Relaxed structures: P63/mmc Ti(0001) on F-43m ZnSe(111)B

7 cells of Ti(0001) on 4 of ZnSe(111)B, with [1-540] along [10-1]; the film is strained by +3.0% and +3.0% in the plane and −1.9% along its normal. The learned potential PET-MAD placed the film on the substrate, for up to three pairs of terminations. DFT then relaxed up to 6 Å on each side of the interface, with the rest of the substrate held and the rest of the film rigid, and the same atoms of each slab alone.

The interface (Se28Ti35Zn28), relaxed in r2SCAN+rVV10:
91
Lattice="7.9828 0 0 3.9914 6.9133 0 0 0 46.08" pbc="T T F"
Se 9.933 5.75 6.834
Zn 11.704 6.755 8.306
Zn 9.974 3.702 8.351
Zn 8.177 6.793 8.381
Se 1.98 1.144 8.906
Zn 5.991 3.458 9.261
Se 5.993 1.154 9.496
Se 3.992 4.61 9.489
Se 7.986 4.613 9.51
Zn 1.994 1.152 11.561
Zn 5.989 1.159 11.913
Zn 3.996 4.604 11.908
Zn 7.978 4.607 11.923
Se 3.991 2.304 12.638
Se 7.983 2.304 12.638
Se 5.987 5.761 12.638
Se 9.979 5.761 12.638
Zn 3.991 2.304 15.082
Zn 7.983 2.304 15.082
Zn 5.987 5.761 15.082
Zn 9.979 5.761 15.082
Se 0 0 15.897
Se 3.991 0 15.897
Se 1.996 3.457 15.897
Se 5.987 3.457 15.897
Zn 0 0 18.341
Zn 3.991 0 18.341
Zn 1.996 3.457 18.341
Zn 5.987 3.457 18.341
Se 1.996 1.152 19.156
Se 5.987 1.152 19.156
Se 3.991 4.609 19.156
Se 7.983 4.609 19.156
Zn 1.996 1.152 21.6
Zn 5.987 1.152 21.6
Zn 3.991 4.609 21.6
Zn 7.983 4.609 21.6
Se 3.991 2.304 22.415
Se 7.983 2.304 22.415
Se 5.987 5.761 22.415
Se 9.979 5.761 22.415
Zn 3.94 2.292 24.835
Zn 8.008 2.274 24.83
Zn 6 5.802 24.831
Zn 9.978 5.761 24.935
Se 5.98 3.455 25.584
Se 0.044 0.009 25.704
Se 3.959 0.029 25.71
Se 9.953 3.414 25.709
Zn 5.982 3.458 27.961
Zn 0.73 0.349 28.095
Zn 3.336 0.461 28.105
Zn 1.943 2.655 28.105
Se 6.035 0.873 28.548
Se 3.711 4.686 28.531
Se 8.188 4.795 28.568
Ti 7.304 2.348 30.184
Ti 4.401 2.908 30.195
Ti 1.999 1.149 30.321
Ti 6.327 5.082 30.256
Ti 9.645 4.06 30.494
Ti 11.614 6.307 30.463
Ti 8.673 6.897 30.494
Ti 5.548 1.834 32.488
Ti 7.664 3.862 32.514
Ti 4.763 4.702 32.526
Ti 8.294 1.017 32.564
Ti 2.745 2.66 32.572
Ti 10.003 5.775 32.63
Ti 6.951 6.649 32.585
Ti 4.848 0.157 34.813
Ti 1.997 1.145 34.813
Ti 7.129 2.132 34.813
Ti 4.278 3.12 34.813
Ti 9.41 4.107 34.813
Ti 6.559 5.095 34.813
Ti 3.708 6.083 34.813
Ti 8.27 0.818 37.127
Ti 5.419 1.806 37.127
Ti 2.568 2.793 37.127
Ti 7.7 3.781 37.127
Ti 4.849 4.769 37.127
Ti 9.981 5.756 37.127
Ti 7.13 6.744 37.127
Ti 4.845 0.162 39.255
Ti 1.994 1.149 39.255
Ti 7.125 2.137 39.255
Ti 4.274 3.124 39.255
Ti 9.406 4.112 39.255
Ti 6.555 5.1 39.255
Ti 3.704 6.087 39.255

The strained slab of P63/mmc Ti(0001) alone (Ti35), relaxed in r2SCAN+rVV10:
35
Lattice="7.9828 0 0 3.9914 6.9133 0 0 0 22.4" pbc="T T F"
Ti 4.817 0.161 6.784
Ti 1.967 1.147 6.782
Ti 7.098 2.137 6.781
Ti 4.248 3.125 6.782
Ti 9.379 4.11 6.784
Ti 6.526 5.097 6.782
Ti 3.677 6.087 6.784
Ti 8.278 0.809 8.894
Ti 5.428 1.794 8.895
Ti 2.578 2.782 8.894
Ti 7.707 3.771 8.895
Ti 4.856 4.758 8.895
Ti 9.988 5.746 8.895
Ti 7.137 6.732 8.894
Ti 4.85 0.16 11.201
Ti 1.999 1.147 11.201
Ti 7.13 2.135 11.201
Ti 4.279 3.122 11.201
Ti 9.411 4.11 11.201
Ti 6.56 5.098 11.201
Ti 3.709 6.085 11.201
Ti 8.272 0.821 13.514
Ti 5.421 1.808 13.514
Ti 2.57 2.796 13.514
Ti 7.702 3.784 13.514
Ti 4.851 4.771 13.514
Ti 9.982 5.759 13.514
Ti 7.131 6.747 13.514
Ti 4.846 0.164 15.642
Ti 1.995 1.152 15.642
Ti 7.127 2.139 15.642
Ti 4.276 3.127 15.642
Ti 9.407 4.115 15.642
Ti 6.556 5.102 15.642
Ti 3.705 6.09 15.642

The interface (Se28Ti35Zn28), relaxed in r2SCAN+rVV10:
91
Lattice="7.9828 0 0 3.9914 6.9133 0 0 0 44.8" pbc="T T F"
Zn 7.977 2.47 7.149
Zn 6.133 5.679 7.146
Zn 9.837 5.685 7.148
Se 3.99 0.205 7.218
Se 2.165 3.359 7.217
Se 5.807 3.357 7.215
Se 0.002 0.001 7.26
Zn 0.001 0.002 9.747
Zn 3.992 0.012 9.664
Zn 2.005 3.452 9.664
Zn 5.976 3.452 9.662
Se 1.999 1.155 10.527
Se 5.983 1.155 10.527
Se 3.99 4.605 10.527
Se 7.981 4.609 10.508
Zn 1.996 1.152 12.965
Zn 5.987 1.152 12.965
Zn 3.991 4.609 12.965
Zn 7.983 4.609 12.965
Se 3.991 2.304 13.78
Se 7.983 2.304 13.78
Se 5.987 5.761 13.78
Se 9.979 5.761 13.78
Zn 3.991 2.304 16.224
Zn 7.983 2.304 16.224
Zn 5.987 5.761 16.224
Zn 9.979 5.761 16.224
Se 0 0 17.039
Se 3.991 0 17.039
Se 1.996 3.457 17.039
Se 5.987 3.457 17.039
Zn 0 0 19.483
Zn 3.991 0 19.483
Zn 1.996 3.457 19.483
Zn 5.987 3.457 19.483
Se 1.996 1.152 20.298
Se 5.987 1.152 20.298
Se 3.991 4.609 20.298
Se 7.983 4.609 20.298
Zn 1.996 1.152 22.742
Zn 5.987 1.152 22.742
Zn 3.991 4.609 22.742
Zn 7.983 4.609 22.742
Se 3.987 2.3 23.227
Se 7.946 2.321 23.515
Se 10.024 5.689 23.745
Se 6.018 5.807 23.735
Zn 3.614 2.195 25.475
Zn 7.4 2.852 25.831
Zn 10.607 5.237 26.349
Zn 6.125 6.088 26.384
Se 5.01 3.751 26.624
Se 4.474 0.389 26.721
Se 7.849 0.399 26.69
Se 1.938 2.625 27.073
Zn 8.281 4.791 27.052
Ti 6.161 0.127 28.64
Ti 4.049 2.245 28.648
Ti 6.725 3.418 28.649
Ti 4.564 5.308 28.62
Ti 1.074 1.175 28.867
Ti 7.259 6.328 28.927
Ti 9.883 4.205 29.051
Ti 7.259 1.702 30.872
Ti 4.986 3.657 30.875
Ti 4.613 0.638 30.96
Ti 2.364 2.452 31.026
Ti 7.934 4.544 31.009
Ti 10.908 5.73 31.01
Ti 5.629 6.478 31.056
Ti 6.266 0.306 33.232
Ti 1.134 1.293 33.232
Ti 3.985 2.281 33.232
Ti 6.836 3.269 33.232
Ti 9.687 4.256 33.232
Ti 4.555 5.244 33.232
Ti 7.406 6.231 33.232
Ti 4.556 0.632 35.545
Ti 7.407 1.62 35.545
Ti 2.275 2.607 35.545
Ti 5.126 3.595 35.545
Ti 7.977 4.583 35.545
Ti 10.828 5.57 35.545
Ti 5.696 6.558 35.545
Ti 6.262 0.301 37.673
Ti 1.13 1.289 37.673
Ti 3.981 2.276 37.673
Ti 6.832 3.264 37.673
Ti 9.683 4.252 37.673
Ti 4.551 5.239 37.673
Ti 7.402 6.227 37.673
